Relaxed surfaces of CeOSe (P4/nmm)

Miller indices refer to the conventional cell with roughly a = 3.9 Å, c = 7.0 Å. A slab's termination, or an adsorbate's site, needn't be the most stable one. Unless it was free, the lattice is the bulk crystal's, which may come from another functional.

A (001) slab (4 Ce, 4 O and 4 Se atoms), relaxed in r2SCAN:
12
Lattice="3.9403 0 0 0 3.9403 0 0 0 27.7353" pbc="T T F"
Se 2.955 2.955 7.749
Ce 0.985 0.985 9.106
O 2.955 0.985 10.366
O 0.985 2.955 10.366
Ce 2.955 2.955 11.62
Se 0.985 0.985 12.931
Se 2.955 2.955 14.804
Ce 0.985 0.985 16.115
O 2.955 0.985 17.369
O 0.985 2.955 17.369
Ce 2.955 2.955 18.629
Se 0.985 0.985 19.986

A (111) slab (10 Ce, 10 O and 10 Se atoms), relaxed in r2SCAN:
30
Lattice="5.5724 0 0 2.7862 7.5467 0 0 0 27.5942" pbc="T T F"
Se 2.786 1.886 8.048
Ce 5.572 0.756 8.198
O 4.067 6.642 8.705
O 7.078 6.642 8.705
Se 5.572 3.678 8.952
Ce 2.786 4.862 9.452
Ce 5.572 7.129 10.302
Se 5.572 0.898 10.995
O 4.163 5.487 11.198
O 6.982 5.487 11.198
Se 2.786 2.592 11.527
Ce 5.572 3.808 12.022
Ce 2.786 6.146 12.99
Se 5.572 7.357 13.404
O 4.178 4.461 13.797
O 6.967 4.461 13.797
Se 5.572 1.564 14.19
Ce 2.786 2.775 14.605
Ce 5.572 5.113 15.572
Se 2.786 6.33 16.068
O 1.409 3.434 16.396
O 4.163 3.434 16.396
Se 2.786 0.477 16.6
Ce 5.572 1.793 17.292
Ce 2.786 4.059 18.142
Se 5.572 5.244 18.643
O 1.506 2.28 18.889
O 4.067 2.28 18.889
Ce 2.786 0.619 19.396
Se 2.786 7.036 19.546

A (312) slab (18 Ce, 18 O and 18 Se atoms), relaxed in r2SCAN:
54
Lattice="8.9577 0 0 2.0248 10.3534 0 0 0 26.147" pbc="T T F"
Se 3.402 7.059 7.412
O 8.066 3.017 7.82
Se 3.537 4.692 7.821
Ce 4.618 9.722 8.174
Se 7.221 8.703 8.692
O 0.948 0.466 8.889
Ce 6.292 3.453 8.884
Ce 0.742 2.747 9.11
O 6.319 5.629 9.163
Se 3.689 1.829 9.288
Ce 4.499 6.56 10.115
O 4.402 8.923 10.13
O 8.08 3.945 10.254
Se 7.002 0.998 10.353
Ce 8.053 6.24 10.413
Se 1.897 5.204 10.83
Ce 2.686 10.118 11.203
O 0.87 2.041 11.278
O 6.299 7.227 11.438
Ce 6.483 9.564 11.474
Se 5.178 4.154 11.63
Se 9.229 8.429 12.091
O 2.614 0.253 12.376
Ce 7.924 3.055 12.389
Ce 2.743 2.599 12.519
O 8.028 5.417 12.569
Se 3.471 7.608 12.814
Se 5.487 1.389 13.333
O 0.93 3.58 13.578
Ce 6.215 6.398 13.628
Ce 9.991 5.942 13.758
O 6.344 8.745 13.771
Se 8.686 0.569 14.056
Se 3.78 4.843 14.517
O 2.658 1.77 14.709
Ce 4.499 9.787 14.673
O 8.087 6.956 14.869
Ce 8.297 9.233 14.944
Se 7.061 3.794 15.317
Ce 0.905 2.757 15.733
Se 1.956 7.999 15.794
O 9.836 5.053 15.893
O 4.556 0.074 16.017
Ce 4.459 2.438 16.032
Se 5.269 7.168 16.859
O 2.639 3.369 16.984
Ce 8.215 6.25 17.037
Ce 2.666 5.544 17.263
O 8.009 8.532 17.258
Se 1.737 0.294 17.455
Ce 6.364 9.629 17.973
Se 5.42 4.306 18.326
O 9.849 5.981 18.327
Se 5.556 1.938 18.735

A (313) slab (20 Ce, 20 O and 20 Se atoms), relaxed in r2SCAN:
60
Lattice="8.0446 0 0 -1.93 12.3099 0 0 0 26.6644" pbc="T T F"
Se 5.957 0.776 7.638
O 3.488 6.364 7.814
Ce 1.829 11.09 8.112
Se 6.814 2.971 8.274
Se 1.734 0.722 8.394
O 2.823 9.427 8.884
Ce 4.719 5.157 9.036
Ce 2.014 7.305 8.979
O 3.721 3.202 9.119
Se -0.289 9.447 9.177
Se -0.366 5.521 9.734
Ce 1.694 3.321 10.009
O 2.712 5.452 10.139
O 2.122 11.705 10.138
Ce 4.876 1.6 10.228
Se 4.896 7.647 10.612
O 1.82 7.875 11.164
Ce -0.115 11.951 11.173
O 2.815 1.719 11.254
Ce 2.974 9.869 11.318
Se 7.644 1.689 11.473
Se 5.046 4.013 11.836
Ce -0.315 8.176 12.072
O 1.755 4.038 12.233
Ce 2.899 6.117 12.33
O 0.876 10.204 12.268
Se 5.695 10.402 12.486
Se 4.973 0.136 12.977
Ce -0.307 4.332 13.199
O 0.727 6.419 13.2
O 1.852 0.292 13.465
Ce 2.886 2.379 13.465
Se 5.651 6.574 13.688
Se 2.999 8.618 14.178
Ce 7.725 0.594 14.334
O 0.825 2.673 14.431
O -0.227 8.817 14.397
Ce 0.964 10.844 14.592
Se 5.577 2.698 14.828
Se 2.98 5.022 15.192
Ce 5.72 9.152 15.346
O -0.235 4.991 15.41
Ce 0.765 7.07 15.491
O -1.171 11.146 15.501
Se 3.798 11.374 16.052
Ce 5.748 5.11 16.437
O -0.133 1.259 16.525
O 6.572 7.316 16.526
Ce 0.885 3.39 16.655
Se 2.945 1.19 16.93
O 6.903 3.509 17.545
Se 0.938 9.574 17.488
Ce 5.905 1.554 17.628
Ce -1.364 11.715 17.685
O 5.871 9.593 17.78
Se 0.846 5.988 18.27
Se 3.81 3.739 18.39
Ce -1.179 7.93 18.553
O 7.136 0.347 18.85
Se 4.667 5.935 19.027

A (101) slab (10 Ce, 10 O and 10 Se atoms), relaxed in r2SCAN with the first 15 atoms held:
30
Lattice="3.9403 0 0 0 8.0446 0 0 0 32.2979" pbc="T T F"
Ce 2.955 3.566 12.324
O 0.985 4.667 12.943
Se 0.985 1.461 13.401
Se 2.955 6.909 14.202
O 2.955 3.702 14.661
Ce 0.985 4.803 15.279
Ce 2.955 1.636 15.76
O 0.985 2.737 16.378
Se 0.985 7.575 16.837
Se 2.955 4.979 17.637
O 2.955 1.772 18.096
Ce 0.985 2.873 18.714
Ce 2.955 7.751 19.195
O 0.985 0.807 19.813
Se 0.985 5.645 20.272
O 2.955 7.804 7.767
Se 0.985 3.647 8.273
Ce 0.985 0.702 8.463
Ce 2.955 5.739 8.867
O 0.985 6.717 9.455
Se 2.955 1.009 10.67
O 2.955 5.551 11.101
Ce 0.985 6.796 11.923
Se 2.955 2.998 21.379
O 2.955 7.84 21.581
Ce 0.985 0.834 22.175
Ce 2.955 5.817 22.497
O 0.985 6.621 23.199
Se 0.985 2.397 24.714
Se 2.955 1.064 24.864

A (100) slab (8 Ce, 8 O and 8 Se atoms), relaxed in r2SCAN:
24
Lattice="3.9403 0 0 0 7.0135 0 0 0 29.3709" pbc="T T F"
Se 0.985 2.511 7.724
O 2.955 6.442 7.726
Ce 0.985 5.514 8.036
Ce 2.955 1.247 9.594
O 0.985 6.948 9.704
Se 2.955 4.313 9.927
Se 0.985 2.498 11.697
O 2.955 6.991 11.702
Ce 0.985 5.762 11.794
Ce 2.955 1.266 13.66
Se 2.955 4.436 13.716
O 0.985 7.01 13.709
O 2.955 0.003 15.662
Se 0.985 2.577 15.655
Ce 0.985 5.748 15.711
Ce 2.955 1.252 17.577
O 0.985 0.022 17.669
Se 2.955 4.516 17.674
Se 0.985 2.701 19.444
O 2.955 0.066 19.666
Ce 0.985 5.767 19.777
Ce 2.955 1.5 21.335
O 0.985 0.572 21.645
Se 2.955 4.503 21.647

A (302) slab (18 Ce, 18 O and 18 Se atoms), relaxed in r2SCAN:
54
Lattice="3.9403 0 0 0 22.4679 0 0 0 27.9213" pbc="T T F"
Se 2.955 1.165 7.866
O 2.955 20.572 8.903
Ce 2.955 3.919 9.094
O 0.985 4.918 9.109
Se 2.955 15.946 9.068
Ce 0.985 21.839 9.25
O 2.955 12.785 9.956
Se 2.955 7.924 10.131
Ce 0.985 14.066 10.323
Ce 2.955 18.858 10.294
Se 0.985 2.166 10.492
O 0.985 19.926 10.637
O 2.955 4.754 11.108
Ce 2.955 11.029 11.312
Ce 0.985 6.071 11.377
Se 0.985 16.916 11.597
Se 2.955 22.328 11.61
O 0.985 12.089 11.667
O 2.955 19.311 12.543
Se 0.985 9.04 12.588
Ce 2.955 2.903 12.73
Se 2.955 14.504 12.67
O 0.985 4.11 13.012
Ce 0.985 20.529 13.01
O 2.955 11.448 13.541
Se 2.955 6.577 13.761
Ce 2.955 17.428 13.895
Ce 0.985 12.647 14.026
Se 0.985 1.031 14.161
O 0.985 18.628 14.381
O 2.955 3.498 14.909
Ce 2.955 9.546 14.911
Ce 0.985 4.704 15.192
Se 0.985 15.571 15.252
Se 2.955 21.036 15.333
O 0.985 10.765 15.379
Se 0.985 7.747 16.312
Se 2.955 13.16 16.324
O 2.955 17.986 16.254
Ce 2.955 1.537 16.545
Ce 0.985 19.046 16.609
O 0.985 2.854 16.814
O 2.955 10.15 17.284
Se 2.955 5.442 17.429
Ce 0.985 11.218 17.628
Ce 2.955 16.01 17.598
Se 0.985 22.151 17.79
O 0.985 17.291 17.965
Ce 2.955 8.237 18.672
O 2.955 2.689 18.812
Ce 0.985 3.689 18.828
Se 0.985 14.129 18.853
O 0.985 9.504 19.019
Se 0.985 6.442 20.056
